Relaxed point defects in Sr2ZnWO6 (P21/c)

Each is one defect in a periodic cell, named by the atoms that it adds and removes. Nearby atoms may have rearranged, and its site needn't be the most stable one. Unless it was free, the lattice is the bulk crystal's, which may come from another functional.

O in place of one Zn atom (O49Sr16W8Zn7, charge -4), loosely relaxed in r2SCAN:
80
Lattice="0 -11.2128 0 5.6203 -5.6064 -7.9214 5.6327 -5.6064 7.9232" pbc="T T T"
Sr 5.737 -15.071 -6.701
O 5.444 -11.045 -5.843
Sr 5.31 -8.395 -5.634
O 4.933 -5.825 -5.638
O 6.869 -15.521 -4.377
O 6.866 -7.02 -4.202
O 6.945 -12.52 -4.019
O 6.902 -9.838 -3.956
Zn 8.398 -8.411 -3.954
W 5.531 -11.253 -3.95
W 5.558 -5.589 -3.9
O 4.179 -12.542 -3.834
O 4.201 -9.861 -3.805
O 4.224 -7.019 -3.522
O 4.247 -4.254 -3.526
O 6.067 -16.849 -2.066
Sr 2.698 -5.644 -2.129
Sr 8.531 -16.752 -1.989
O 8.097 -14.205 -1.976
Sr 5.605 -13.908 -2.034
O 5.707 -11.244 -2.038
Sr 8.329 -11.027 -2.029
Sr 5.661 -8.325 -2.017
O 8.102 -8.11 -1.911
O 2.486 -8.511 -1.808
O 2.433 -2.736 -1.846
Sr 2.8 -11.005 -1.613
O 9.816 -20.7 -0.586
O 4.121 -6.812 -0.393
O 4.464 -15.233 -0.333
O 9.29 -12.389 -0.268
O 9.988 -15.041 -0.155
O 4.578 -9.373 -0.195
O 9.609 -18.008 -0.066
W 8.398 -14.012 -0.082
O 3.903 -12.598 -0.092
W 8.46 -19.561 -0.006
Zn 5.667 -16.814 -0.016
O 6.773 -12.893 0.029
O 0.989 -11.353 0
Zn 5.528 -11.182 -0.012
Zn 0.08 -5.626 0.034
O 1.944 -4.77 -0.002
W 2.853 -3.054 -0.009
O 7.26 -9.865 0.063
W 2.952 -8.208 0.089
O 7.295 -15.566 0.204
O 1.233 -7.4 0.166
O 6.976 -7.176 0.354
O 1.282 -2.421 0.64
O 2.427 -9.748 0.815
O 8.831 -19.82 1.847
O 8.55 -13.865 1.847
O 3.294 -14.279 1.912
Sr 5.689 -14.072 1.898
Sr 2.647 -11.739 1.915
Sr 8.198 -11.327 1.878
Sr 8.449 -16.86 2.006
O 5.454 -11.243 2.016
Sr 5.667 -8.504 1.975
O 3.352 -7.767 1.957
O 5.254 -5.52 2.008
Sr 2.724 -5.494 2.199
O 6.976 -15.418 3.456
O 6.928 -6.983 3.599
O 6.912 -12.575 3.847
O 7 -9.917 3.753
W 5.551 -11.154 3.942
Zn 2.813 -8.362 3.856
W 5.618 -5.599 3.873
Zn 8.346 -14.052 4.044
O 4.215 -12.534 4.044
O 4.225 -9.842 3.975
Zn 8.409 -8.424 3.974
O 4.206 -4.258 4.161
O 4.313 -6.889 4.387
O 6.157 -16.436 5.568
Sr 5.635 -13.978 5.742
O 5.718 -11.259 5.833
Sr 5.709 -7.46 6.566

O in place of one Zn atom (O49Sr16W8Zn7, charge +1, atomic moments summing to 0.9 μB), loosely relaxed in r2SCAN:
80
Lattice="0 -11.2128 0 5.6203 -5.6064 -7.9214 5.6327 -5.6064 7.9232" pbc="T T T"
O 5.813 -16.55 -7.351
O 5.181 -5.482 -6.125
Sr 5.569 -8.484 -5.969
O 5.427 -11.164 -5.852
Sr 5.554 -13.953 -5.818
O 6.872 -6.984 -4.449
O 7.094 -15.581 -4.269
O 6.902 -12.588 -4.084
O 7.005 -9.872 -4.071
W 5.61 -11.175 -3.945
O 4.265 -6.82 -3.886
W 5.739 -16.816 -3.834
O 4.484 -15.392 -3.815
O 4.207 -12.485 -3.83
O 4.311 -9.774 -3.789
O 6.043 -16.941 -2.073
Sr 2.798 -5.422 -2.1
Sr 2.845 -11.222 -1.979
O 5.787 -11.199 -2.042
Sr 8.467 -11.131 -1.959
Sr 8.608 -16.718 -1.927
O 8.129 -14.172 -1.93
Sr 5.618 -13.859 -1.939
Sr 5.673 -8.461 -1.94
O 8.103 -8.157 -1.943
O 2.597 -2.842 -1.923
O 2.438 -8.65 -1.842
O 9.719 -20.781 -0.402
O 4.025 -6.929 -0.391
O 4.374 -15.312 -0.327
O 9.588 -12.577 -0.295
O 9.976 -15.211 -0.183
O 9.61 -18.092 -0.065
O 4.064 -12.611 -0.149
O 4.022 -9.763 -0.096
W 8.4 -19.569 -0.017
W 8.462 -14.007 -0.034
Zn 5.611 -11.238 0.013
W 2.882 -8.26 -0.04
Zn 0.033 -5.596 0.009
W 2.854 -2.898 0.013
Zn 5.698 -16.764 0.093
O 6.946 -12.817 0.13
O 7.093 -9.812 0.066
O 1.231 -7.39 0.15
O 1.746 -4.473 0.131
O 7.27 -15.533 0.212
O 6.864 -7.181 0.235
O 1.388 -1.801 0.227
O 1.259 -10.1 0.669
O 3.061 -8.293 1.845
O 8.653 -19.691 1.881
O 3.18 -14.154 1.894
O 8.688 -13.949 1.873
Sr 8.296 -11.279 1.878
Sr 8.425 -16.872 1.993
Sr 5.699 -14.111 1.96
Sr 2.975 -11.378 2.001
O 5.488 -11.181 2.058
Sr 5.683 -8.457 2.066
Sr 2.814 -5.588 2.14
O 5.274 -5.635 2.058
O 7.017 -15.524 3.646
O 6.905 -7.031 3.734
O 6.923 -12.662 3.819
O 7.133 -9.991 3.813
Zn 8.426 -14.023 3.93
Zn 8.43 -19.608 3.951
W 5.642 -16.802 3.99
Zn 2.829 -13.986 3.968
W 5.668 -11.212 3.984
Zn 2.849 -8.403 3.978
O 4.202 -12.449 4.063
O 4.442 -9.759 4.125
O 4.322 -15.41 4.192
O 4.213 -6.886 4.209
O 6.008 -16.791 5.797
Sr 5.586 -13.989 5.922
O 5.857 -11.294 5.875
Sr 5.644 -8.172 6.035

O in place of one Zn atom (O49Sr16W8Zn7, charge -1, atomic moments summing to 0.9 μB), loosely relaxed in r2SCAN:
80
Lattice="0 -11.2128 0 5.6203 -5.6064 -7.9214 5.6327 -5.6064 7.9232" pbc="T T T"
O 5.744 -6.054 -6.139
Sr 5.686 -13.951 -6.038
Sr 5.633 -8.593 -5.969
O 4.872 -5.034 -5.954
O 5.339 -11.212 -5.844
O 7.037 -15.61 -4.375
O 6.834 -12.698 -4.153
O 7.104 -9.998 -4.185
O 6.823 -7.083 -4.153
Zn 2.818 -2.836 -3.968
W 5.631 -11.213 -3.934
O 4.179 -6.752 -3.898
W 5.655 -16.777 -3.842
O 4.443 -9.72 -3.755
O 4.148 -12.409 -3.703
O 4.443 -15.331 -3.587
O 6.014 -16.852 -2.074
O 5.965 -11.22 -2.052
Sr 8.54 -11.032 -1.964
Sr 2.787 -5.532 -1.976
Sr 8.543 -16.768 -1.93
O 8.089 -14.199 -1.93
Sr 5.597 -13.851 -1.912
Sr 2.762 -11.108 -1.942
O 2.596 -8.435 -1.946
O 8.124 -8.363 -1.912
Sr 5.635 -8.346 -1.94
O 2.504 -2.895 -1.924
O 9.891 -20.737 -0.315
O 9.48 -12.565 -0.283
O 4.087 -6.912 -0.308
O 9.657 -18.099 -0.156
O 4.325 -15.247 -0.248
O 9.949 -15.219 -0.216
O 3.996 -12.531 -0.249
O 4.346 -9.607 -0.193
W 8.47 -19.631 0.013
W 8.424 -14.05 -0.034
Zn 5.605 -11.231 -0.01
W 2.855 -8.402 -0.013
Zn 0.016 -5.599 -0.019
W 2.803 -2.835 -0.026
O 1.391 -7.151 0.135
Zn 5.631 -5.625 0.058
O 7.234 -15.568 0.216
O 6.873 -12.892 0.197
O 7.246 -9.891 0.198
O 1.697 -9.815 0.192
O 6.956 -7.192 0.21
O 1.649 -4.359 0.215
O 1.351 -1.717 0.15
O 8.753 -19.58 1.911
O 3.12 -13.998 1.884
O 8.713 -14.022 1.881
Sr 8.218 -11.453 1.924
Sr 2.766 -11.355 1.891
O 3.153 -8.27 1.883
Sr 8.41 -16.937 1.979
Sr 5.632 -14.184 1.975
O 5.35 -11.177 2.047
Sr 5.668 -8.504 1.964
Sr 2.831 -5.688 1.993
O 5.31 -5.585 2.061
O 7.112 -15.612 3.719
O 6.815 -12.716 3.746
O 7.122 -10.04 3.728
O 6.838 -7.102 3.723
Zn 8.448 -14.035 3.935
Zn 2.828 -8.401 3.948
Zn 2.826 -14.006 3.952
W 5.609 -11.208 3.959
W 5.638 -5.617 3.979
O 4.135 -12.41 4.13
O 4.423 -15.328 4.158
O 4.43 -9.717 4.167
O 4.143 -6.819 4.208
O 5.942 -16.83 5.796
O 5.893 -11.265 5.844
Sr 5.687 -13.995 5.95
Sr 5.599 -8.172 6.024

O in place of one Zn atom (O49Sr16W8Zn7, charge -3, atomic moments summing to 0.9 μB), loosely relaxed in r2SCAN:
80
Lattice="0 -11.2128 0 5.6203 -5.6064 -7.9214 5.6327 -5.6064 7.9232" pbc="T T T"
Sr 5.609 -14.251 -6.053
O 5.315 -10.997 -5.865
O 5.271 -5.659 -5.762
Sr 5.526 -8.329 -5.634
O 6.726 -12.683 -4.271
O 7.109 -15.569 -4.225
O 7.071 -9.965 -4.098
O 6.921 -6.994 -4.075
Zn 8.429 -19.59 -3.951
Zn 8.43 -13.968 -3.964
W 5.585 -11.192 -3.96
W 5.64 -16.751 -3.947
O 4.072 -12.341 -3.762
O 4.427 -15.294 -3.75
O 4.382 -9.695 -3.691
O 4.211 -6.875 -3.706
O 5.936 -11.254 -2.079
O 5.877 -16.807 -2.038
Sr 8.416 -16.721 -2.002
O 8.025 -14.077 -1.959
Sr 2.893 -5.49 -2.033
Sr 5.54 -13.87 -1.924
Sr 8.488 -11.021 -1.914
O 2.452 -8.456 -1.872
O 8.111 -8.371 -1.882
Sr 5.582 -8.275 -1.911
O 2.497 -2.841 -1.947
Sr 2.797 -11.126 -1.844
O 9.756 -15.336 -0.336
O 9.561 -12.585 -0.326
O 4.046 -6.941 -0.253
O 9.836 -20.761 -0.185
O 9.634 -18.097 -0.202
O 4.344 -15.145 -0.232
O 4.145 -12.627 -0.195
O 4.274 -9.618 -0.206
W 8.425 -14.016 -0.053
W 8.436 -19.551 0.018
O 1.779 -12.361 0.038
Zn 5.591 -11.207 0.001
W 2.771 -8.372 0.036
Zn 5.55 -5.547 0.016
Zn 0.116 -5.403 0.016
W 2.695 -2.865 -0.015
O 2.032 -4.733 0.071
O 7.129 -15.444 0.226
O 6.971 -12.748 0.215
O 7.182 -9.828 0.221
O 1.275 -7.224 0.248
O 6.936 -7.128 0.234
O 0.762 -2.923 0.164
O 1.664 -9.795 0.398
O 8.71 -19.518 1.926
Sr 8.424 -16.831 1.921
Sr 5.551 -14.053 1.854
O 2.978 -14.009 1.887
O 8.743 -13.987 1.856
Sr 8.432 -11.317 1.879
Sr 5.65 -8.485 1.949
O 3.193 -8.244 1.939
Sr 2.818 -11.32 1.964
O 5.257 -5.53 2.044
O 5.327 -11.137 2.076
Sr 2.786 -5.702 2.085
O 7.078 -15.536 3.613
O 6.86 -12.666 3.707
O 7.151 -10.003 3.701
O 6.764 -7.049 3.718
W 5.623 -16.731 3.943
Zn 8.406 -19.567 3.96
Zn 8.398 -14.004 3.984
W 5.658 -11.178 3.977
O 4.382 -15.252 4.143
O 4.173 -12.391 4.163
O 4.467 -9.689 4.202
O 4.088 -6.712 4.223
O 5.951 -16.672 5.759
O 5.964 -11.269 5.852
Sr 5.538 -8.09 5.918
Sr 5.588 -13.928 5.993

O in place of one W atom (O49Sr16W7Zn8, charge +2), loosely relaxed in r2SCAN:
80
Lattice="0 -11.2128 0 5.6203 -5.6064 -7.9214 5.6327 -5.6064 7.9232" pbc="T T T"
O 5.571 -5.653 -6.097
O 5.34 -11.126 -5.862
Sr 5.698 -14.281 -5.849
Sr 5.682 -8.294 -5.841
O 6.886 -12.594 -4.182
O 7.241 -15.404 -4.1
O 7.058 -9.933 -4.148
O 7.142 -7.12 -4.063
W 5.589 -11.195 -3.98
O 4.189 -12.496 -3.796
O 4.34 -9.722 -3.768
O 4.383 -4.374 -3.775
O 4.295 -6.73 -3.725
O 5.2 -5.58 -3.566
O 5.632 -16.778 -2.157
Sr 8.308 -16.791 -2.171
O 5.84 -11.214 -2.077
Sr 5.65 -13.986 -2.016
Sr 8.394 -11.167 -1.956
Sr 5.643 -8.308 -2.031
O 2.63 -2.881 -1.964
O 8.231 -13.959 -1.917
Sr 2.864 -11.152 -1.943
O 8.187 -8.524 -1.873
O 2.591 -8.342 -1.931
Sr 2.794 -5.546 -1.942
O 9.596 -18.115 -0.22
O 4.329 -15.246 -0.181
O 9.899 -15.229 -0.179
O 4.055 -12.572 -0.206
O 9.679 -12.524 -0.176
O 4.302 -9.596 -0.21
O 9.933 -20.822 -0.141
O 4.02 -6.919 -0.132
W 8.45 -19.612 0.022
Zn 11.229 -16.819 0.004
W 2.844 -14.037 -0.023
W 8.452 -14.033 0.006
Zn 5.628 -11.212 0.01
W 2.813 -8.399 -0.015
O 7.199 -15.478 0.117
O 1.643 -9.917 0.067
Zn 5.587 -5.611 0.125
O 1.632 -4.303 0.129
O 1.357 -1.628 0.06
O 7.002 -12.775 0.166
O 1.309 -7.238 0.218
O 6.938 -7.165 0.151
O 7.225 -9.86 0.264
O 8.724 -19.559 1.937
Sr 8.451 -16.88 1.935
O 3.068 -14.007 1.882
O 8.696 -13.98 1.913
Sr 5.627 -8.545 1.936
O 3.07 -8.418 1.904
Sr 5.624 -14.004 1.956
Sr 8.578 -11.259 2.009
Sr 2.735 -5.675 1.978
Sr 2.653 -11.29 2.055
O 5.307 -11.237 2.078
O 5.304 -5.536 2.099
O 6.974 -12.636 3.746
O 7.096 -9.964 3.729
O 7.027 -15.597 3.781
O 6.79 -7.066 3.755
W 5.664 -11.22 3.949
Zn 8.337 -8.333 3.947
Zn 2.875 -14.057 3.981
Zn 8.349 -14.103 3.951
Zn 2.873 -8.377 3.957
W 5.588 -5.611 3.968
O 4.122 -6.864 4.147
O 4.319 -15.385 4.202
O 4.291 -12.55 4.213
O 4.428 -9.781 4.175
O 5.86 -16.857 5.881
O 5.924 -11.243 5.857
Sr 5.621 -13.915 5.99
Sr 5.638 -8.387 5.969
Zn 5.659 -16.835 7.846

O in place of one W atom (O49Sr16W7Zn8, charge -2, atomic moments summing to 1.8 μB), loosely relaxed in r2SCAN:
80
Lattice="0 -11.2128 0 5.6203 -5.6064 -7.9214 5.6327 -5.6064 7.9232" pbc="T T T"
Zn 5.616 -11.194 -7.915
O 5.48 -5.704 -6.133
Sr 5.731 -14.407 -5.871
O 5.38 -11.053 -5.851
Sr 5.676 -8.262 -5.813
O 6.816 -12.674 -4.232
O 7.217 -15.431 -4.116
O 7.135 -10.048 -4.053
W 5.606 -11.218 -3.954
O 7.054 -7.163 -4.03
O 4.093 -12.408 -3.863
O 5.04 -5.565 -3.92
O 4.27 -4.334 -3.863
O 4.125 -6.691 -3.768
O 4.437 -9.687 -3.7
Sr 8.259 -16.765 -2.197
Sr 5.711 -14.278 -2.187
O 5.828 -11.384 -2.061
Sr 5.621 -7.99 -2.066
Sr 2.915 -11.101 -1.958
O 2.561 -8.342 -1.956
Sr 2.868 -5.478 -1.951
O 2.62 -2.838 -1.972
Sr 8.349 -11.136 -1.93
O 8.151 -14.087 -1.844
O 8.112 -8.491 -1.835
O 5.911 -16.767 -1.747
O 9.638 -12.532 -0.294
O 4.377 -9.513 -0.29
O 9.951 -20.808 -0.235
O 9.605 -18.109 -0.238
O 9.931 -15.217 -0.153
O 4.37 -15.096 -0.173
O 3.929 -12.443 -0.108
O 3.931 -6.84 -0.15
W 8.455 -19.619 0.028
W 2.841 -13.999 -0.015
W 8.46 -14.017 0.032
Zn 5.619 -11.242 -0.001
W 2.842 -8.397 -0.024
Zn 5.633 -16.788 0.126
O 1.701 -9.929 0.09
O 1.691 -4.341 0.098
O 1.289 -1.689 0.075
O 1.27 -7.278 0.222
O 7.002 -12.767 0.253
O 7.266 -9.916 0.276
O 7.244 -15.434 0.396
O 6.978 -7.231 0.356
O 8.832 -19.632 1.928
Sr 8.506 -16.932 1.938
O 3.034 -14.042 1.895
O 8.824 -13.897 1.949
Sr 5.627 -8.617 1.926
O 3.132 -8.383 1.859
Sr 5.607 -14.037 1.952
Sr 8.606 -11.287 1.992
Sr 2.684 -5.721 1.968
Sr 2.525 -11.343 2.109
O 5.251 -11.204 2.073
O 5.213 -5.504 2.083
O 7.108 -15.659 3.703
O 6.895 -12.682 3.713
O 7.119 -9.999 3.68
O 6.737 -7.121 3.657
Zn 8.37 -14.1 3.917
W 5.655 -11.222 3.944
Zn 8.321 -8.339 3.911
Zn 2.872 -8.399 3.957
W 5.591 -5.611 3.952
Zn 2.858 -2.858 4.007
O 4.254 -12.491 4.221
O 4.496 -9.727 4.192
O 4.095 -6.799 4.209
O 4.428 -15.329 4.26
O 5.994 -16.892 5.823
O 5.985 -11.234 5.851
Sr 5.637 -13.848 5.992
Sr 5.636 -8.366 5.989
Zn 5.637 -5.634 7.799

O in place of one W atom (O49Sr16W7Zn8, charge -4), loosely relaxed in r2SCAN:
80
Lattice="0 -11.2128 0 5.6203 -5.6064 -7.9214 5.6327 -5.6064 7.9232" pbc="T T T"
Zn 5.627 -11.198 -7.902
O 5.519 -5.657 -6.2
Sr 5.79 -14.45 -5.842
O 5.391 -11.094 -5.841
Sr 5.697 -8.284 -5.798
O 6.761 -12.714 -4.204
O 7.257 -15.406 -4.121
O 7.169 -10.133 -4.056
O 7.012 -7.247 -4.064
O 4.621 -5.475 -4.138
W 5.615 -11.232 -3.94
O 4.051 -12.375 -3.841
O 4.452 -9.672 -3.726
O 3.944 -6.693 -3.54
O 4.177 -4.193 -3.522
Sr 8.234 -16.818 -2.312
Sr 5.845 -14.349 -2.162
Sr 5.631 -7.883 -2.137
O 5.826 -11.366 -2.048
Sr 2.921 -11.064 -1.986
O 2.539 -8.392 -1.953
O 2.492 -2.792 -1.951
Sr 8.355 -11.079 -1.938
Sr 2.813 -5.417 -1.863
O 8.28 -14.216 -1.811
O 8.096 -8.467 -1.819
O 6.016 -16.764 -1.7
O 9.962 -20.788 -0.316
O 9.576 -12.495 -0.318
O 4.43 -9.478 -0.303
O 9.611 -18.085 -0.241
O 4.346 -15.074 -0.239
O 3.931 -6.819 -0.186
O 3.886 -12.408 -0.124
W 8.477 -19.608 0.021
O 9.996 -15.181 -0.031
W 2.827 -13.969 -0.025
Zn 5.622 -11.245 -0.019
W 2.876 -8.405 -0.035
Zn 5.645 -16.797 0.125
W 8.477 -14.035 0.057
O 1.772 -9.934 0.107
O 1.683 -4.352 0.148
O 1.246 -1.729 0.102
O 6.961 -12.824 0.175
O 1.279 -7.282 0.21
O 7.293 -9.927 0.272
O 7.02 -7.245 0.447
O 7.279 -15.42 0.514
O 3.179 -8.317 1.84
O 8.915 -19.69 1.917
O 3.075 -14.067 1.869
Sr 5.591 -14.045 1.93
Sr 8.676 -11.281 1.909
Sr 5.648 -8.662 1.917
Sr 8.535 -16.97 1.975
O 8.851 -13.796 1.963
O 5.26 -11.238 2.03
Sr 2.68 -5.737 1.962
O 5.198 -5.498 2.078
Sr 2.392 -11.404 2.175
O 7.154 -10.071 3.61
O 6.742 -7.135 3.62
O 7.128 -15.669 3.698
O 6.806 -12.754 3.728
Zn 8.406 -14.015 3.918
W 5.658 -11.23 3.901
Zn 2.915 -8.414 3.929
Zn 8.373 -8.403 3.919
W 5.613 -5.614 3.942
Zn 2.836 -2.867 3.979
O 4.561 -9.692 4.126
O 4.237 -12.472 4.184
O 4.095 -6.79 4.227
O 4.451 -15.328 4.269
O 6.021 -16.914 5.814
O 5.951 -11.208 5.833
Sr 5.644 -13.814 5.969
Sr 5.573 -8.362 6.005
Zn 5.641 -5.629 7.773

O in place of one W atom (O49Sr16W7Zn8, charge -6), loosely relaxed in r2SCAN:
80
Lattice="0 -11.2128 0 5.6203 -5.6064 -7.9214 5.6327 -5.6064 7.9232" pbc="T T T"
O 4.833 -5.208 -6.698
O 5.447 -11.014 -5.877
Sr 5.709 -14.518 -5.665
Sr 5.655 -8.302 -5.614
O 5.548 -5.867 -5.575
O 6.774 -12.729 -4.239
O 7.272 -15.425 -4.041
W 5.646 -11.234 -3.951
O 7.243 -10.196 -4.034
O 7.027 -7.244 -3.992
O 4.138 -15.196 -3.87
O 4.041 -12.257 -3.937
Zn 8.433 -8.516 -3.827
O 4.558 -9.697 -3.653
O 3.779 -7.005 -3.565
Sr 5.68 -14.325 -2.292
Sr 8.059 -16.778 -2.179
Sr 5.483 -7.86 -2.132
Sr 3.149 -5.309 -2.086
O 5.801 -11.485 -2.033
Sr 8.322 -11.191 -1.851
Sr 3.085 -11.143 -1.896
O 5.717 -16.709 -1.784
O 8.051 -13.983 -1.839
O 2.595 -13.763 -1.834
O 2.364 -8.724 -1.798
O 7.84 -8.586 -1.839
O 9.857 -20.754 -0.62
O 9.797 -12.692 -0.481
O 9.569 -18.107 -0.396
Zn 0.213 -11.288 -0.272
O 9.896 -15.32 -0.225
O 4.391 -15.012 -0.175
O 4.414 -9.499 -0.25
O 3.788 -6.863 -0.231
W 8.456 -8.45 -0.052
W 8.516 -13.993 0.004
W 2.804 -8.465 0.038
Zn 0.018 -5.639 -0.018
Zn 5.668 -16.795 0.096
W 2.851 -13.97 0.075
O 3.949 -12.397 0.081
Zn 5.671 -11.219 0.083
O 1.723 -4.322 0.063
O 7.26 -15.429 0.34
O 7.096 -12.704 0.32
O 1.202 -7.372 0.302
O 6.934 -7.207 0.263
O 1.281 -1.676 0.321
O 1.758 -10.039 0.405
O 7.293 -9.943 0.412
O 8.838 -19.473 1.793
Sr 8.568 -16.924 1.829
Sr 5.659 -14.081 1.9
O 8.863 -13.938 1.88
Sr 5.696 -8.605 1.907
O 3.23 -8.313 1.911
Sr 2.669 -5.762 1.924
O 3.096 -14.155 1.963
O 5.193 -5.524 2.048
O 5.192 -11.121 2.146
Sr 2.52 -11.43 2.331
Sr 8.632 -11.338 2.497
O 7.152 -15.631 3.568
O 6.795 -7.096 3.574
O 6.674 -12.735 3.696
O 6.996 -9.925 3.766
Zn 8.418 -19.506 3.879
W 5.647 -16.812 3.923
Zn 8.361 -14.111 4.026
W 5.584 -11.203 4.011
Zn 2.903 -8.399 3.991
O 4.146 -6.747 4.239
O 4.538 -15.293 4.265
O 4.136 -12.393 4.358
O 4.447 -9.707 4.352
O 6.188 -16.923 5.759
O 6.107 -11.246 5.886
Sr 5.639 -13.748 5.969
Sr 5.737 -8.462 6.028

O in place of one W atom (O49Sr16W7Zn8, charge +1, atomic moments summing to 2.7 μB), loosely relaxed in r2SCAN:
80
Lattice="0 -11.2128 0 5.6203 -5.6064 -7.9214 5.6327 -5.6064 7.9232" pbc="T T T"
O 5.419 -5.7 -6.066
Sr 5.689 -14.273 -5.886
O 5.343 -11.12 -5.858
Sr 5.652 -8.344 -5.858
O 7.246 -15.459 -4.2
O 6.861 -12.623 -4.175
O 7.075 -9.949 -4.135
O 7.053 -7.171 -4.056
W 5.609 -11.203 -3.976
O 4.413 -15.562 -3.773
O 4.17 -12.476 -3.78
O 4.367 -9.717 -3.753
O 4.282 -6.696 -3.674
O 5.207 -5.564 -3.575
O 5.692 -16.734 -2.191
Sr 8.345 -16.783 -2.147
O 5.863 -11.23 -2.066
Sr 5.64 -13.936 -1.996
Sr 2.877 -11.135 -1.953
Sr 5.655 -8.299 -2.03
O 2.594 -2.864 -1.95
O 8.201 -13.981 -1.897
Sr 8.409 -11.147 -1.949
O 8.187 -8.513 -1.877
O 2.565 -8.362 -1.919
Sr 2.785 -5.53 -1.931
O 9.936 -20.819 -0.171
O 9.607 -18.113 -0.234
O 4.323 -15.234 -0.198
O 9.908 -15.229 -0.191
O 4.043 -12.56 -0.197
O 9.677 -12.527 -0.183
O 4.313 -9.591 -0.216
O 4.013 -6.91 -0.136
W 8.452 -19.613 0.01
Zn 11.228 -16.818 0.006
W 2.834 -14.035 -0.019
W 8.451 -14.028 -0.004
Zn 5.632 -11.211 0.017
W 2.82 -8.413 -0.012
O 7.202 -15.493 0.128
O 1.637 -9.904 0.115
O 6.935 -7.171 0.146
Zn 5.587 -5.608 0.131
O 1.624 -4.299 0.145
O 1.357 -1.617 0.114
O 6.987 -12.786 0.193
O 1.316 -7.229 0.225
O 7.237 -9.869 0.257
O 8.744 -19.559 1.921
Sr 8.449 -16.889 1.933
O 3.076 -14.024 1.89
O 8.709 -13.984 1.911
Sr 5.626 -8.542 1.932
O 3.068 -8.416 1.918
Sr 5.632 -14.036 1.97
Sr 2.665 -11.361 2.024
Sr 8.521 -11.287 2.016
Sr 2.735 -5.691 1.978
O 5.303 -11.212 2.072
O 5.281 -5.519 2.094
O 7.073 -15.613 3.744
O 6.949 -12.645 3.747
O 7.093 -9.964 3.73
O 6.792 -7.076 3.706
Zn 8.356 -14.112 3.945
Zn 8.331 -8.325 3.941
Zn 2.895 -14.085 3.98
W 5.652 -11.216 3.951
Zn 2.889 -8.358 3.965
W 5.603 -5.606 3.968
O 4.396 -15.358 4.232
O 4.26 -12.519 4.182
O 4.422 -9.765 4.187
O 4.141 -6.824 4.183
O 5.945 -16.872 5.855
O 5.924 -11.246 5.856
Sr 5.62 -13.896 5.979
Sr 5.634 -8.366 5.97
Zn 5.658 -16.835 7.82

O in place of one W atom (O49Sr16W7Zn8, charge -1, atomic moments summing to 2.8 μB), loosely relaxed in r2SCAN:
80
Lattice="0 -11.2128 0 5.6203 -5.6064 -7.9214 5.6327 -5.6064 7.9232" pbc="T T T"
O 5.501 -5.691 -6.101
Sr 5.717 -14.341 -5.87
O 5.379 -11.09 -5.85
Sr 5.685 -8.303 -5.828
O 6.856 -12.671 -4.215
O 7.184 -15.427 -4.089
O 7.129 -10.029 -4.074
W 5.615 -11.218 -3.954
O 7.048 -7.16 -4.038
O 5.004 -5.566 -3.887
O 4.129 -12.441 -3.847
O 4.256 -4.329 -3.818
O 4.429 -9.71 -3.712
O 4.094 -6.687 -3.732
Sr 8.348 -16.763 -2.166
Sr 5.697 -14.206 -2.154
O 5.849 -11.365 -2.064
Sr 5.631 -8.046 -2.075
Sr 2.905 -11.119 -1.968
O 2.566 -8.338 -1.953
O 2.6 -2.843 -1.965
O 8.18 -14.042 -1.852
Sr 8.374 -11.147 -1.945
Sr 2.822 -5.494 -1.923
O 5.952 -16.751 -1.78
O 8.139 -8.496 -1.845
O 4.364 -9.534 -0.289
O 9.959 -20.817 -0.208
O 9.613 -18.119 -0.229
O 9.92 -15.22 -0.155
O 4.346 -15.149 -0.185
O 9.658 -12.52 -0.238
O 3.96 -12.48 -0.137
O 3.979 -6.869 -0.139
W 8.455 -19.625 0.023
Zn 11.241 -16.803 0.01
W 2.834 -14.002 -0.02
W 8.458 -14.011 0.037
Zn 5.623 -11.236 -0.008
W 2.841 -8.41 -0.031
Zn 5.628 -16.793 0.119
O 1.69 -9.93 0.082
O 1.662 -4.325 0.115
O 1.3 -1.664 0.087
O 6.999 -12.773 0.247
O 1.297 -7.259 0.204
O 7.233 -15.446 0.341
O 7.26 -9.907 0.27
O 6.97 -7.21 0.302
O 8.809 -19.625 1.924
Sr 8.495 -16.932 1.944
O 3.037 -14.028 1.888
O 8.809 -13.911 1.946
Sr 5.614 -8.586 1.923
O 3.095 -8.417 1.869
Sr 5.599 -14.04 1.952
Sr 8.575 -11.28 2.007
Sr 2.702 -5.713 1.968
Sr 2.568 -11.334 2.109
O 5.253 -11.199 2.062
O 5.235 -5.503 2.076
O 7.107 -15.644 3.712
O 6.886 -12.673 3.712
O 7.084 -9.976 3.684
O 6.766 -7.1 3.654
Zn 8.369 -14.096 3.921
W 5.648 -11.22 3.931
Zn 8.322 -8.342 3.917
Zn 2.87 -8.386 3.964
W 5.602 -5.607 3.95
Zn 2.865 -2.857 3.996
O 4.424 -15.338 4.245
O 4.247 -12.499 4.2
O 4.444 -9.743 4.182
O 4.12 -6.814 4.185
O 5.978 -16.893 5.826
O 5.952 -11.228 5.845
Sr 5.632 -13.858 5.983
Sr 5.626 -8.372 5.976
Zn 5.649 -5.626 7.807
